Relaxed point defects in FeCo6 (C2/m)

Each is one defect in a periodic cell, named by the atoms that it adds and removes. Nearby atoms may have rearranged, and its site needn't be the most stable one. Unless it was free, the lattice is the bulk crystal's, which may come from another functional.

Ga in place of one Fe atom (Co66Fe10Ga, net moment 154.3 μB), relaxed in r2SCAN:
77
Lattice="7.947 -3.9687 4.6613 -8.9106 0 4.6135 -4.2144 -9.9217 -0.0119" pbc="T T T"
Ga 0 0 0
Co -1.885 -5.953 0.66
Co -1.882 -1.979 0.658
Co -3.736 -7.907 1.337
Co -3.744 -3.966 1.318
Co 0.477 -2.014 1.349
Co -5.648 -9.921 1.985
Co -1.409 -7.934 1.968
Co -5.626 -5.953 1.954
Co -1.414 -3.968 1.967
Co 2.805 -1.987 1.979
Co -7.499 -7.938 2.648
Co -3.288 -9.921 2.655
Co 0.931 -7.937 2.673
Co -3.284 -5.949 2.664
Co 0.929 -3.972 2.674
Co -3.284 -1.983 2.66
Co -9.378 -9.921 3.284
Co -0.953 -9.922 3.308
Co -5.168 -7.932 3.299
Co 3.262 -7.935 3.318
Co -0.952 -5.952 3.309
Co -5.169 -3.967 3.296
Co 3.257 -3.971 3.319
Co -0.953 -1.989 3.311
Co -2.813 -11.907 3.963
Co -7.026 -9.921 3.956
Co 1.403 -9.922 3.977
Co -2.812 -7.936 3.965
Co -7.027 -5.952 3.952
Co 1.402 -5.956 3.976
Co -2.813 -3.968 3.967
Co 5.579 -3.969 3.978
Co -7.03 -1.98 3.954
Fe -0.483 -11.905 4.638
Fe -4.696 -9.919 4.624
Fe 3.733 -9.916 4.649
Fe -8.908 -7.936 4.613
Fe -0.481 -7.94 4.635
Fe -4.697 -5.951 4.628
Fe 3.73 -5.954 4.65
Fe -8.911 -3.975 4.614
Fe -0.482 -3.971 4.639
Fe -4.695 -1.985 4.625
Co 1.852 -11.911 5.309
Co -10.757 -9.922 5.285
Co -2.365 -9.922 5.296
Co -6.58 -7.935 5.287
Co 1.849 -7.938 5.311
Co -2.366 -5.954 5.298
Co -6.581 -3.969 5.286
Co 1.848 -3.969 5.307
Co -2.365 -1.983 5.3
Co -8.435 -9.92 5.944
Co -8.44 -5.955 5.945
Co -4.225 -11.901 5.952
Co -0.009 -9.923 5.967
Co -4.226 -7.939 5.954
Co -0.01 -5.958 5.964
Co -4.225 -3.968 5.955
Co 4.2 -3.969 5.979
Co -1.894 -11.907 6.603
Co -6.107 -9.918 6.589
Co -1.894 -7.942 6.599
Co -6.109 -5.953 6.59
Co 2.321 -5.952 6.615
Co -1.89 -3.969 6.608
Co -7.982 -11.903 7.284
Co -3.764 -9.922 7.296
Co 0.448 -7.938 7.309
Co -3.769 -5.956 7.294
Co 0.47 -3.969 7.278
Co -5.655 -11.876 7.914
Co -1.434 -9.925 7.945
Co -1.442 -5.984 7.925
Co -3.296 -11.911 8.604
Co -3.293 -7.938 8.602

Ga in place of one Co atom (Co65Fe11Ga, net moment 155.1 μB), relaxed in r2SCAN:
77
Lattice="7.947 -3.9687 4.6613 -8.9106 0 4.6135 -4.2144 -9.9217 -0.0119" pbc="T T T"
Co -1.882 -5.946 0.663
Co -1.882 -1.986 0.662
Co -3.74 -7.935 1.319
Co -3.741 -3.967 1.321
Co 0.472 -1.984 1.329
Co -5.624 -9.919 1.956
Co -1.399 -7.898 1.993
Co -5.622 -5.952 1.955
Co -1.408 -3.964 1.967
Co 2.813 -2.02 2.004
Co -7.497 -7.937 2.646
Co -3.297 -9.919 2.683
Co 0.938 -7.933 2.675
Co -3.279 -5.947 2.663
Co 0.933 -3.97 2.675
Co -3.282 -1.981 2.66
Co -9.354 -9.921 3.25
Co -0.944 -9.92 3.315
Co -5.164 -7.935 3.297
Co 3.266 -7.934 3.322
Co -0.947 -5.938 3.319
Co -5.166 -3.965 3.297
Co 3.262 -3.981 3.326
Co -0.95 -1.981 3.309
Co -7.034 -2.007 3.936
Co -2.812 -11.906 3.968
Co -7.018 -9.92 3.953
Co 1.409 -9.92 3.98
Co -2.811 -7.932 3.969
Co -7.026 -5.956 3.954
Co 1.406 -5.952 3.98
Co -2.812 -3.963 3.968
Co 5.614 -3.969 3.987
Fe -0.478 -11.909 4.635
Fe -4.693 -9.919 4.629
Fe 3.738 -9.918 4.65
Fe -8.912 -7.938 4.615
Fe -0.479 -7.933 4.639
Fe -4.696 -5.949 4.624
Fe -8.908 -3.969 4.611
Fe -0.479 -3.964 4.641
Fe 7.906 -3.967 4.648
Fe -4.699 -1.98 4.627
Fe 3.737 -5.955 4.65
Co 1.851 -11.901 5.311
Ga -10.758 -9.92 5.281
Co -2.362 -9.918 5.298
Co -6.579 -7.936 5.287
Co 1.854 -7.937 5.31
Co -2.365 -5.949 5.301
Co -6.58 -3.972 5.287
Co 1.851 -3.969 5.312
Co -2.364 -1.981 5.299
Co -8.439 -5.952 5.946
Co -4.222 -11.901 5.959
Co -8.399 -9.92 5.956
Co -0.008 -9.923 5.966
Co -4.222 -7.93 5.956
Co -0.009 -5.953 5.97
Co -4.224 -3.967 5.957
Co 4.211 -3.968 5.969
Co -1.89 -11.902 6.598
Co -6.09 -9.918 6.595
Co -1.891 -7.937 6.603
Co -6.106 -5.955 6.592
Co 2.323 -5.955 6.613
Co -1.891 -3.966 6.604
Co -7.976 -11.906 7.286
Co -3.763 -9.91 7.296
Co 0.449 -7.945 7.304
Co -3.767 -5.952 7.297
Co 0.449 -3.967 7.308
Co -5.649 -11.902 7.932
Co -1.433 -9.922 7.945
Co -1.438 -5.955 7.942
Co -3.299 -11.88 8.585
Co -3.29 -7.932 8.603
